Relaxed structures from a DFT study of the 180° domain wall on (10-10) in wurtzite Al0.926Zn0.037Ti0.037N

They can include metastable forms and reference structures, such as a clean host or a free molecule. Learned potentials proposed many of the starting structures, and made any amorphous part.

The alloy with the wall at one place (100 Al, 108 N, 4 Ti and 4 Zn atoms), relaxed in r2SCAN+rVV10:
216
Lattice="9.9725 0 -0.0011 0 9.3508 -0.0027 -0.0033 1.553 24.3523" pbc="T T T"
N 2.748 2.218 0.931
Al 4.709 2.237 0.938
Al 9.61 2.227 0.938
N 7.698 2.254 0.939
N 2.74 5.405 0.924
Al 4.703 5.387 0.937
N 7.698 5.378 0.923
Al 9.609 5.393 0.938
N 2.735 8.482 0.945
N 7.709 8.482 0.925
Al 9.625 8.489 0.946
Al 4.664 8.485 0.954
N 0.256 0.695 1.811
Al 2.135 0.66 1.821
N 5.238 0.689 1.823
Al 7.136 0.681 1.82
N 0.253 3.811 1.806
Ti 2.178 3.812 1.797
N 5.215 3.816 1.815
Al 7.132 3.819 1.809
N 0.248 6.928 1.821
N 5.241 6.928 1.826
Al 7.136 6.938 1.81
Al 2.134 6.958 1.823
N 7.76 0.605 3.565
N 2.721 0.678 3.607
Al 4.631 0.691 3.627
Al 9.615 0.685 3.623
N 2.724 3.825 3.634
Al 4.66 3.811 3.631
Al 9.605 3.812 3.647
N 7.756 3.906 3.555
N 2.739 6.924 3.611
Al 4.642 6.931 3.621
N 7.721 6.936 3.61
Al 9.612 6.935 3.625
Al 2.162 2.223 4.535
Zn 7.097 2.245 4.482
N 0.257 2.253 4.509
N 5.08 2.26 4.504
N 0.255 5.375 4.514
Al 2.141 5.398 4.533
N 5.227 5.372 4.514
Al 7.134 5.381 4.474
N 0.256 8.477 4.513
Al 2.149 8.481 4.522
N 5.224 8.475 4.5
Al 7.131 8.494 4.509
N 2.711 2.247 6.334
Al 4.619 2.213 6.302
Al 9.664 2.236 6.315
N 2.739 5.365 6.316
Al 4.637 5.383 6.31
N 7.741 5.4 6.287
Al 9.659 5.382 6.31
N 2.741 8.478 6.31
Al 4.648 8.492 6.309
N 7.732 8.474 6.31
Al 9.625 8.482 6.305
N 7.78 2.232 6.417
N 5.268 0.687 7.105
N 0.239 0.675 7.198
Al 2.14 0.676 7.226
Al 7.119 0.661 7.234
N 0.236 3.819 7.213
Al 2.147 3.808 7.218
N 5.225 3.802 7.213
Ti 7.17 3.797 7.218
N 0.253 6.929 7.209
Al 2.156 6.932 7.217
N 5.232 6.92 7.211
Al 7.127 6.951 7.223
N 2.602 0.68 9.018
Zn 4.628 0.681 9.02
N 7.734 0.672 9.03
Al 9.639 0.676 9.005
N 2.734 3.809 9.008
Al 9.659 3.812 9.028
N 2.74 6.916 9.005
Al 4.648 6.926 9.024
N 7.732 6.91 9.009
Al 9.627 6.918 9.006
Al 4.639 3.798 9.052
N 7.745 3.813 9.062
N 0.227 2.243 9.899
Al 2.127 2.243 9.872
Al 7.129 2.217 9.939
N 0.252 5.377 9.899
Al 2.151 5.367 9.909
N 5.228 5.363 9.914
Al 7.116 5.385 9.939
N 0.229 8.461 9.919
Al 2.128 8.47 9.873
Al 7.13 8.47 9.92
N 5.279 2.335 9.969
N 5.276 8.381 9.97
N 7.74 2.229 11.742
N 2.759 2.28 11.68
Al 4.677 2.272 11.713
Al 9.627 2.269 11.7
N 2.759 5.366 11.7
Al 4.649 5.359 11.728
N 7.732 5.366 11.724
Al 9.629 5.358 11.708
N 2.75 8.434 11.692
Al 4.675 8.45 11.706
N 7.74 8.482 11.734
Al 9.622 8.453 11.71
N 0.271 3.807 12.476
Al 2.141 3.833 12.596
N 5.234 3.812 12.605
Al 7.155 3.803 12.615
N 0.242 6.917 12.589
Al 2.154 6.883 12.588
N 5.221 6.913 12.613
Al 7.146 6.919 12.601
N 0.284 10.033 12.579
Ti 2.23 10.042 12.591
N 5.17 10.032 12.602
Al 7.126 10.031 12.595
N 2.417 3.795 14.426
Zn 0.288 3.801 14.49
Al 5.286 3.801 14.487
N 7.221 3.801 14.497
Al 0.322 6.909 14.481
N 2.258 6.919 14.47
Al 5.332 6.918 14.486
N 7.24 6.925 14.479
Al 0.309 10.04 14.502
N 2.268 10.035 14.507
Al 5.324 10.032 14.489
N 7.231 10.025 14.47
Al 2.862 5.345 15.297
Al 7.824 5.361 15.349
Al 2.857 8.453 15.33
Al 7.829 8.474 15.335
N 9.726 8.476 15.34
N 9.679 2.146 15.405
N 4.748 2.216 15.357
Al 7.821 2.241 15.35
Al 2.865 2.279 15.36
N 4.746 5.386 15.358
N 9.679 5.456 15.405
N 4.732 8.475 15.362
Al 0.335 2.235 17.148
N 2.235 2.235 17.146
N 2.231 5.341 17.126
Al 5.343 5.326 17.145
Al 0.304 5.351 17.141
Al 0.3 8.488 17.15
N 2.232 8.5 17.133
Al 5.337 2.249 17.158
N 7.229 2.239 17.159
N 7.232 5.362 17.165
Al 5.351 8.499 17.151
N 7.245 8.473 17.151
N 4.694 3.798 17.939
N 9.742 3.797 18.038
Al 7.827 6.91 18.05
Al 2.845 3.77 18.056
Al 7.83 3.795 18.055
Ti 2.798 6.909 18.051
N 4.729 6.922 18.053
N 9.75 6.925 18.068
N 4.739 10.029 18.052
Al 7.822 10.045 18.053
N 9.725 10.027 18.066
Al 2.845 10.066 18.057
Zn 5.355 3.793 19.85
N 7.242 6.918 19.848
N 2.238 10.024 19.841
N 7.237 10.033 19.849
Al 0.318 3.795 19.851
N 2.233 3.799 19.851
N 7.377 3.798 19.851
Al 0.308 6.921 19.876
N 2.229 6.922 19.886
Al 5.341 6.91 19.888
Al 0.34 10.03 19.858
Al 5.332 10.045 19.86
Al 2.845 2.236 20.741
Al 7.838 2.245 20.736
Al 7.836 5.347 20.736
N 4.746 8.476 20.745
Al 7.822 8.482 20.736
N 4.697 2.147 20.804
N 9.745 2.226 20.76
Al 2.853 5.328 20.763
N 4.699 5.45 20.806
N 9.745 5.368 20.764
Al 2.861 8.505 20.755
N 9.724 8.477 20.761
Al 5.336 2.227 22.538
N 7.229 2.237 22.54
Al 5.339 5.361 22.54
N 7.23 5.36 22.539
N 2.244 8.479 22.543
Al 5.338 8.483 22.548
N 7.227 8.476 22.533
Al 0.345 2.237 22.556
N 2.233 2.237 22.553
Al 0.343 5.356 22.562
N 2.236 5.352 22.566
Al 0.346 8.478 22.557
Al 2.852 3.785 23.38
N 4.76 3.797 23.419
Al 7.8 3.797 23.399
N 9.727 3.797 23.421
Al 2.854 6.922 23.373
N 4.761 6.924 23.429
Al 7.806 6.918 23.394
N 9.736 6.919 23.422
Al 2.838 10.037 23.412
N 4.755 10.026 23.438
Al 7.809 10.033 23.401
N 9.737 10.03 23.422

The alloy with the wall at one place (100 Al, 108 N, 4 Ti and 4 Zn atoms), relaxed in r2SCAN+rVV10:
216
Lattice="9.9725 0 0.002 0 9.3508 -0.0025 0.0043 1.5534 24.3527" pbc="T T T"
N 2.733 2.258 0.944
N 7.702 2.251 0.945
N 7.706 5.363 0.935
N 7.538 8.484 0.907
Al 9.623 2.241 0.958
Al 4.655 2.251 0.953
N 2.729 5.361 0.978
Al 4.676 5.362 0.969
Al 9.627 5.375 0.965
N 2.754 8.481 0.958
Al 4.706 8.487 0.954
Zn 9.652 8.481 0.97
Al 2.13 0.686 1.783
N 5.219 0.72 1.826
Al 7.117 0.685 1.803
N 0.237 3.807 1.822
Al 2.109 3.786 1.801
N 5.237 3.809 1.822
Al 7.137 3.806 1.806
N 5.218 6.897 1.82
Al 7.12 6.933 1.804
Al 2.13 6.955 1.846
N 0.289 0.79 1.882
N 0.288 6.827 1.883
N 2.748 0.663 3.617
Al 4.677 0.67 3.621
N 7.721 0.702 3.616
Al 9.607 0.67 3.606
N 2.742 3.834 3.605
Al 4.673 3.821 3.625
N 7.714 3.804 3.619
Al 9.607 3.83 3.619
N 2.744 6.926 3.635
Al 4.646 6.932 3.629
N 7.724 6.913 3.61
Al 9.614 6.915 3.62
N 5.272 8.478 4.411
Ti 2.18 2.239 4.526
Al 7.127 2.244 4.514
N 0.251 2.256 4.542
N 5.201 2.253 4.523
N 0.241 5.355 4.539
Al 2.133 5.4 4.533
N 5.227 5.364 4.522
Al 7.132 5.375 4.517
N 0.224 8.48 4.509
Al 2.123 8.454 4.54
Al 7.132 8.477 4.509
Al 4.678 2.242 6.348
N 7.719 2.254 6.31
N 2.73 5.362 6.319
Al 4.645 5.376 6.331
N 7.724 5.36 6.311
Al 9.613 5.364 6.33
N 2.591 8.482 6.326
Zn 4.624 8.478 6.32
N 7.73 8.481 6.316
Al 9.633 8.477 6.323
N 2.738 2.249 6.363
Al 9.604 2.253 6.358
N 0.223 0.702 7.231
Al 2.12 0.658 7.233
Al 7.118 0.682 7.207
N 0.241 3.807 7.229
Al 2.133 3.837 7.231
N 5.218 3.81 7.218
Al 7.114 3.814 7.2
N 0.225 6.909 7.229
Al 2.129 6.925 7.21
Al 7.116 6.923 7.207
N 5.262 0.777 7.281
N 5.262 6.831 7.276
N 2.735 0.689 9.029
Al 4.642 0.693 9.021
N 7.729 0.688 9.017
Al 9.606 0.689 9.026
N 2.74 3.812 9.016
Al 4.639 3.81 9.022
N 7.719 3.808 9
Al 9.607 3.815 9.026
N 2.737 6.917 9.014
Al 4.64 6.915 9.015
N 7.729 6.924 9.018
Al 9.609 6.915 9.022
Al 2.139 2.257 9.847
Al 2.141 8.468 9.848
Al 7.131 2.249 9.861
N 0.227 2.252 9.886
N 5.206 2.256 9.907
N 0.233 5.362 9.893
Al 2.156 5.368 9.885
N 5.205 5.358 9.909
Al 7.127 5.367 9.869
N 0.23 8.48 9.886
N 5.213 8.48 9.897
Al 7.138 8.48 9.872
N 2.242 2.284 11.749
N 7.262 2.256 11.744
N 7.25 5.36 11.747
Al 0.283 2.262 11.757
Al 5.347 2.274 11.766
Al 0.322 5.365 11.771
N 2.249 5.361 11.769
Al 5.332 5.364 11.777
N 2.241 8.446 11.754
Al 0.282 8.466 11.76
Al 5.34 8.456 11.763
N 7.255 8.483 11.763
Al 2.851 3.837 12.649
Al 7.822 3.816 12.63
N 9.718 3.808 12.646
Al 2.852 6.889 12.647
N 4.728 6.923 12.638
Al 7.819 6.911 12.64
N 9.72 6.919 12.646
Ti 2.807 10.041 12.624
N 4.729 10.042 12.63
Al 7.823 10.048 12.629
N 9.743 10.042 12.64
N 4.736 3.804 12.65
Al 0.342 3.812 14.444
N 2.243 3.803 14.436
Al 5.347 3.81 14.45
N 7.24 3.813 14.431
N 7.196 6.834 14.384
Al 0.357 6.92 14.447
N 2.265 6.908 14.434
N 7.204 10.137 14.376
Al 5.34 6.914 14.451
Al 0.323 10.035 14.457
Al 5.354 10.044 14.47
N 2.257 10.053 14.459
N 9.731 2.25 15.339
N 4.731 2.253 15.339
Al 7.824 2.261 15.296
N 4.734 5.346 15.329
Al 2.844 5.358 15.348
Al 7.82 5.373 15.329
N 9.73 5.362 15.333
N 4.732 8.492 15.322
Zn 7.85 8.474 15.299
N 9.87 8.479 15.34
Al 2.844 2.276 15.357
Al 2.832 8.453 15.362
N 2.247 2.243 17.14
Al 0.35 2.261 17.131
Al 5.3 2.261 17.137
N 7.219 2.28 17.11
N 2.235 5.349 17.135
Al 0.344 5.359 17.128
Al 5.327 5.37 17.134
N 7.237 5.36 17.132
Al 0.372 8.453 17.126
Al 5.292 8.456 17.139
N 2.264 8.486 17.158
N 7.19 8.453 17.236
N 4.694 6.908 17.929
Al 2.84 3.808 18.04
N 4.74 3.805 18.037
Al 7.824 3.832 18.046
N 9.721 3.801 18.032
Al 2.845 6.907 18.043
N 9.746 6.913 18.022
Al 2.847 10.039 18.043
N 4.759 10.047 18.039
Ti 7.78 10.024 18.039
N 9.727 10.031 18.037
Al 7.84 6.889 18.062
Al 0.347 3.798 19.832
N 2.24 3.789 19.826
Al 5.327 3.803 19.847
N 7.237 3.795 19.836
Al 0.326 6.906 19.835
N 2.236 6.911 19.844
Zn 5.355 6.912 19.834
N 2.241 10.045 19.829
N 7.379 6.901 19.851
Al 0.351 10.038 19.865
Al 5.299 10.031 19.863
N 7.231 10.035 19.889
Al 2.848 2.245 20.733
N 4.742 2.244 20.738
N 9.728 2.252 20.724
Al 2.858 5.344 20.7
N 9.743 5.338 20.746
Al 7.835 5.354 20.739
Al 2.852 8.48 20.701
N 9.744 8.475 20.729
Al 7.835 2.265 20.762
N 4.704 5.262 20.794
Al 7.841 8.439 20.756
N 4.7 8.562 20.793
Al 0.338 2.236 22.541
N 2.241 2.242 22.535
Al 5.336 2.239 22.544
N 7.22 2.248 22.537
Al 0.316 5.333 22.54
N 2.228 5.315 22.526
Al 5.34 5.326 22.523
N 7.234 5.357 22.548
Al 0.312 8.496 22.534
N 2.228 8.512 22.527
Al 5.337 8.504 22.528
N 7.224 8.458 22.545
N 9.699 10.039 23.311
Al 2.847 3.768 23.415
N 4.757 3.793 23.431
Al 7.807 3.791 23.42
N 9.732 3.793 23.421
Ti 2.774 6.915 23.421
N 4.718 6.91 23.411
Al 7.827 6.914 23.411
N 9.78 6.911 23.421
N 4.748 10.04 23.423
Al 7.818 10.034 23.427
Al 2.84 10.061 23.431

The alloy with the wall at one place (100 Al, 108 N, 4 Ti and 4 Zn atoms), relaxed in r2SCAN+rVV10:
216
Lattice="9.9725 0 0 0 9.3508 0 0.0093 1.5468 24.3531" pbc="T T T"
N 2.731 2.259 0.942
N 7.7 2.252 0.945
N 7.704 5.363 0.935
N 7.536 8.485 0.907
Al 9.621 2.241 0.956
Al 4.653 2.251 0.952
N 2.727 5.361 0.977
Al 4.674 5.362 0.968
Al 9.625 5.376 0.964
N 2.752 8.482 0.957
Al 4.704 8.487 0.954
Zn 9.65 8.481 0.97
Al 2.128 0.686 1.781
N 5.217 0.721 1.824
Al 7.115 0.686 1.802
N 0.235 3.807 1.823
Al 2.106 3.786 1.798
N 5.235 3.809 1.821
Al 7.134 3.806 1.805
N 5.216 6.897 1.818
Al 7.118 6.933 1.803
Al 2.127 6.955 1.843
N 0.286 0.79 1.883
N 0.286 6.827 1.884
N 2.745 0.664 3.614
Al 4.676 0.671 3.62
N 7.719 0.703 3.615
Al 9.606 0.67 3.606
N 2.738 3.834 3.603
Al 4.671 3.821 3.624
N 7.711 3.805 3.619
Al 9.605 3.83 3.619
N 2.741 6.926 3.633
Al 4.644 6.932 3.628
N 7.722 6.913 3.609
Al 9.613 6.915 3.621
N 5.272 8.479 4.404
Ti 2.174 2.24 4.522
Al 7.122 2.244 4.51
N 0.249 2.256 4.543
N 5.198 2.254 4.521
N 0.237 5.356 4.54
Al 2.126 5.4 4.526
N 5.224 5.364 4.519
Al 7.127 5.375 4.512
N 0.222 8.481 4.512
Al 2.119 8.454 4.535
Al 7.128 8.477 4.503
Al 4.665 2.244 6.35
N 7.724 2.254 6.308
N 2.733 5.363 6.313
Al 4.634 5.374 6.331
N 7.727 5.36 6.308
Al 9.607 5.364 6.337
N 2.603 8.482 6.318
Zn 4.622 8.478 6.32
N 7.731 8.481 6.312
Al 9.623 8.478 6.329
N 2.741 2.249 6.362
Al 9.599 2.252 6.368
N 0.213 0.7 7.212
Al 2.137 0.658 7.207
Al 7.126 0.683 7.181
N 5.246 0.776 7.247
N 0.234 3.808 7.206
Al 2.149 3.836 7.204
N 5.204 3.811 7.19
Al 7.125 3.814 7.173
N 5.244 6.832 7.244
N 0.213 6.911 7.207
Al 2.144 6.926 7.183
Al 7.123 6.923 7.181
Al 0.314 0.69 9.086
N 2.245 0.69 9.09
Al 5.339 0.696 9.08
N 7.267 0.686 9.081
Al 0.329 3.812 9.084
N 2.256 3.814 9.078
Al 5.32 3.814 9.068
N 7.243 3.809 9.057
Al 0.321 6.918 9.077
N 2.248 6.915 9.074
Al 5.334 6.91 9.076
N 7.263 6.927 9.082
Al 2.856 2.256 9.9
Al 7.825 2.253 9.921
Al 2.849 5.369 9.939
Al 7.828 5.365 9.927
Al 2.857 8.469 9.895
Al 7.832 8.479 9.936
N 4.736 2.256 9.959
N 9.721 2.255 9.951
N 4.735 5.358 9.965
N 9.723 5.361 9.956
N 4.74 8.481 9.951
N 9.726 8.479 9.956
Al 0.31 2.264 11.742
N 2.237 2.283 11.724
Al 5.356 2.275 11.734
N 7.246 2.256 11.726
Al 0.342 5.366 11.749
N 2.245 5.362 11.743
Al 5.347 5.365 11.749
N 7.24 5.359 11.725
N 2.239 8.448 11.726
Al 0.312 8.464 11.747
Al 5.353 8.455 11.734
N 7.244 8.485 11.747
N 4.745 3.804 12.645
Al 7.82 3.816 12.638
N 9.727 3.809 12.644
N 4.737 6.923 12.633
Al 7.818 6.911 12.648
N 9.731 6.918 12.645
Ti 2.804 10.041 12.633
N 4.728 10.043 12.628
Al 7.824 10.049 12.637
N 9.757 10.043 12.64
Al 2.85 3.837 12.654
Al 2.852 6.89 12.652
Al 0.341 3.813 14.442
N 2.244 3.804 14.437
Al 5.346 3.81 14.444
N 7.242 3.813 14.433
N 7.197 6.833 14.387
Al 0.356 6.92 14.446
N 2.267 6.908 14.435
Al 5.34 6.914 14.445
N 7.205 10.138 14.378
Al 0.321 10.035 14.459
Al 5.352 10.045 14.464
N 2.257 10.052 14.463
N 4.732 2.254 15.338
Al 7.826 2.261 15.3
N 9.732 2.251 15.34
N 4.735 5.346 15.328
Al 7.822 5.373 15.332
N 9.731 5.362 15.334
N 4.734 8.492 15.321
Zn 7.852 8.474 15.302
N 9.871 8.479 15.341
Al 2.847 2.277 15.359
Al 2.847 5.358 15.35
Al 2.835 8.452 15.365
N 2.248 2.244 17.141
Al 0.35 2.261 17.133
Al 5.301 2.261 17.137
N 7.219 2.28 17.111
N 2.236 5.349 17.135
Al 0.345 5.359 17.129
Al 5.328 5.371 17.133
N 7.237 5.361 17.134
Al 0.372 8.453 17.128
Al 5.293 8.456 17.138
N 2.265 8.486 17.16
N 7.19 8.453 17.237
N 4.695 6.908 17.929
Al 2.841 3.809 18.041
N 4.74 3.805 18.037
Al 7.824 3.833 18.047
N 9.722 3.801 18.032
Al 2.846 6.907 18.044
N 9.746 6.913 18.022
Al 2.848 10.039 18.044
N 4.76 10.047 18.039
Ti 7.78 10.024 18.041
N 9.727 10.031 18.037
Al 7.841 6.889 18.063
Al 0.346 3.798 19.833
N 2.239 3.789 19.826
Al 5.327 3.804 19.847
N 7.237 3.795 19.837
Al 0.326 6.907 19.836
N 2.236 6.911 19.845
Zn 5.355 6.912 19.834
N 2.241 10.045 19.829
N 7.378 6.902 19.852
Al 0.351 10.038 19.867
Al 5.299 10.031 19.863
N 7.23 10.035 19.89
Al 2.848 2.245 20.733
N 4.742 2.244 20.737
N 9.728 2.252 20.723
Al 2.857 5.345 20.7
N 9.742 5.339 20.745
Al 7.834 5.354 20.739
Al 2.852 8.48 20.702
N 9.744 8.475 20.728
Al 7.835 2.265 20.762
N 4.704 5.262 20.794
Al 7.84 8.439 20.757
N 4.7 8.562 20.792
Al 0.337 2.237 22.541
N 2.24 2.242 22.534
Al 5.335 2.239 22.544
N 7.219 2.249 22.538
Al 0.315 5.334 22.541
N 2.226 5.315 22.526
Al 5.339 5.327 22.523
N 7.233 5.357 22.548
Al 0.311 8.496 22.535
N 2.227 8.512 22.526
Al 5.336 8.504 22.528
N 7.223 8.458 22.545
N 9.697 10.039 23.31
Al 2.845 3.769 23.414
N 4.756 3.793 23.43
Al 7.806 3.791 23.421
N 9.731 3.794 23.42
Ti 2.773 6.915 23.42
N 4.717 6.911 23.41
Al 7.826 6.915 23.411
N 9.779 6.912 23.42
N 4.747 10.04 23.422
Al 7.817 10.035 23.427
Al 2.839 10.061 23.431

The alloy with the wall at one place (100 Al, 108 N, 4 Ti and 4 Zn atoms), relaxed in r2SCAN+rVV10:
216
Lattice="9.9725 0 0 0 9.3508 0 0.0093 1.5468 24.3531" pbc="T T T"
N 2.744 2.258 0.947
N 7.714 2.251 0.949
N 7.717 5.363 0.939
N 7.549 8.484 0.911
Al 9.634 2.241 0.959
Al 4.666 2.251 0.956
N 2.74 5.361 0.981
Al 4.687 5.362 0.971
Al 9.638 5.376 0.966
N 2.766 8.481 0.961
Al 4.717 8.487 0.957
Zn 9.662 8.481 0.972
Al 2.142 0.686 1.786
N 5.231 0.72 1.829
Al 7.128 0.685 1.807
N 0.249 3.807 1.825
Al 2.12 3.786 1.803
N 5.248 3.809 1.824
Al 7.148 3.806 1.81
N 5.229 6.897 1.823
Al 7.132 6.933 1.808
Al 2.141 6.955 1.848
N 0.3 0.79 1.885
N 0.3 6.827 1.886
N 2.759 0.663 3.619
Al 4.688 0.67 3.623
N 7.732 0.701 3.619
Al 9.618 0.67 3.607
N 2.754 3.834 3.607
Al 4.684 3.821 3.626
N 7.726 3.805 3.622
Al 9.619 3.83 3.62
N 2.755 6.926 3.638
Al 4.657 6.932 3.631
N 7.736 6.914 3.614
Al 9.626 6.915 3.621
N 5.284 8.478 4.413
Ti 2.192 2.24 4.529
Al 7.139 2.244 4.518
N 0.263 2.256 4.545
N 5.214 2.254 4.524
N 0.253 5.356 4.542
Al 2.145 5.4 4.535
N 5.239 5.364 4.523
Al 7.144 5.375 4.521
N 0.236 8.481 4.512
Al 2.135 8.454 4.543
Al 7.143 8.477 4.514
Al 4.689 2.243 6.347
N 7.731 2.255 6.314
N 2.742 5.363 6.32
Al 4.655 5.376 6.329
N 7.736 5.36 6.315
Al 9.624 5.364 6.33
N 2.602 8.483 6.328
Zn 4.634 8.477 6.319
N 7.742 8.481 6.32
Al 9.644 8.477 6.323
N 2.75 2.249 6.364
Al 9.615 2.253 6.358
N 0.235 0.703 7.236
Al 2.134 0.658 7.24
Al 7.133 0.683 7.215
N 0.253 3.807 7.232
Al 2.147 3.837 7.236
N 5.231 3.81 7.217
Al 7.13 3.814 7.209
N 0.236 6.909 7.232
Al 2.142 6.925 7.215
Al 7.131 6.923 7.215
N 5.275 0.778 7.279
N 5.275 6.83 7.275
N 2.739 0.69 9.033
Al 4.657 0.694 9.012
N 7.734 0.689 9.025
Al 9.621 0.689 9.025
N 2.746 3.813 9.018
Al 4.657 3.813 9.014
N 7.725 3.808 9.009
Al 9.624 3.814 9.022
N 2.741 6.916 9.016
Al 4.655 6.913 9.007
N 7.735 6.924 9.026
Al 9.625 6.917 9.019
Al 7.131 2.249 9.893
N 0.249 2.252 9.918
Al 2.141 2.26 9.875
N 5.232 2.257 9.926
N 0.253 5.363 9.922
Al 2.151 5.368 9.91
N 5.231 5.357 9.933
Al 7.127 5.367 9.901
N 0.248 8.481 9.921
Al 2.14 8.466 9.874
N 5.234 8.481 9.912
Al 7.136 8.48 9.901
N 7.733 2.249 11.697
N 2.752 2.298 11.689
Al 4.672 2.273 11.71
Al 9.619 2.268 11.706
N 2.751 5.359 11.709
Al 4.649 5.362 11.724
N 7.736 5.361 11.694
Al 9.62 5.368 11.718
N 2.749 8.437 11.689
Al 4.668 8.46 11.7
N 7.729 8.49 11.714
Al 9.619 8.46 11.715
N 0.236 3.807 12.588
Al 2.152 3.838 12.593
N 5.233 3.807 12.595
Al 7.158 3.813 12.582
N 0.248 6.92 12.588
Al 2.166 6.887 12.594
N 5.21 6.923 12.579
Al 7.142 6.911 12.58
N 0.285 10.043 12.584
Ti 2.239 10.042 12.597
N 5.151 10.039 12.581
Al 7.119 10.051 12.568
N 7.222 6.834 14.419
N 7.219 10.136 14.404
Al 0.33 3.813 14.476
N 2.253 3.804 14.466
Al 5.346 3.809 14.477
N 7.266 3.814 14.461
Al 0.346 6.92 14.481
N 2.281 6.908 14.462
Al 5.341 6.914 14.477
Al 0.325 10.035 14.502
N 2.29 10.049 14.496
Al 5.34 10.045 14.48
N 9.735 2.248 15.345
N 4.735 2.255 15.346
Al 7.836 2.259 15.294
N 4.739 5.346 15.333
Al 2.859 5.358 15.343
Al 7.835 5.371 15.332
N 9.732 5.362 15.343
N 4.739 8.49 15.331
Zn 7.855 8.478 15.293
N 9.866 8.481 15.349
Al 2.861 2.282 15.359
Al 2.854 8.446 15.365
N 2.257 2.244 17.145
Al 0.363 2.261 17.144
Al 5.313 2.26 17.144
N 7.23 2.279 17.114
N 2.248 5.349 17.137
Al 0.359 5.359 17.139
Al 5.34 5.37 17.141
N 7.247 5.36 17.139
Al 0.384 8.453 17.139
Al 5.304 8.457 17.147
N 2.273 8.484 17.163
N 7.2 8.454 17.244
N 4.705 6.908 17.933
Al 2.85 3.809 18.044
N 4.751 3.804 18.041
Al 7.833 3.832 18.05
N 9.732 3.801 18.035
Al 2.855 6.905 18.046
N 9.755 6.912 18.026
Al 2.857 10.039 18.046
N 4.769 10.047 18.043
Ti 7.789 10.024 18.044
N 9.739 10.031 18.04
Al 7.849 6.889 18.066
Al 0.357 3.798 19.838
N 2.25 3.789 19.83
N 7.248 3.794 19.841
Al 0.337 6.906 19.841
N 2.247 6.91 19.848
Zn 5.366 6.911 19.839
N 2.252 10.045 19.833
Al 5.338 3.803 19.851
N 7.389 6.901 19.856
Al 0.362 10.038 19.871
Al 5.309 10.031 19.868
N 7.241 10.035 19.894
Al 2.859 2.245 20.736
N 4.753 2.244 20.741
N 9.739 2.252 20.727
Al 2.868 5.344 20.704
N 9.753 5.338 20.748
Al 7.845 5.354 20.743
Al 2.863 8.48 20.705
N 9.754 8.475 20.731
Al 7.845 2.264 20.766
N 4.715 5.262 20.797
Al 7.851 8.439 20.76
N 4.711 8.561 20.796
Al 0.349 2.236 22.545
N 2.252 2.241 22.538
Al 5.347 2.239 22.548
N 7.231 2.248 22.541
Al 0.327 5.333 22.544
N 2.238 5.314 22.53
Al 5.351 5.326 22.527
Al 0.323 8.496 22.538
N 2.239 8.512 22.53
Al 5.347 8.504 22.532
N 7.235 8.458 22.549
N 7.244 5.357 22.552
N 9.709 10.039 23.313
Al 2.858 3.768 23.418
N 4.768 3.793 23.434
Al 7.818 3.791 23.424
N 9.743 3.793 23.423
Ti 2.785 6.915 23.424
N 4.729 6.91 23.414
Al 7.838 6.914 23.415
N 9.791 6.911 23.422
N 4.759 10.04 23.426
Al 7.829 10.034 23.43
Al 2.85 10.06 23.435
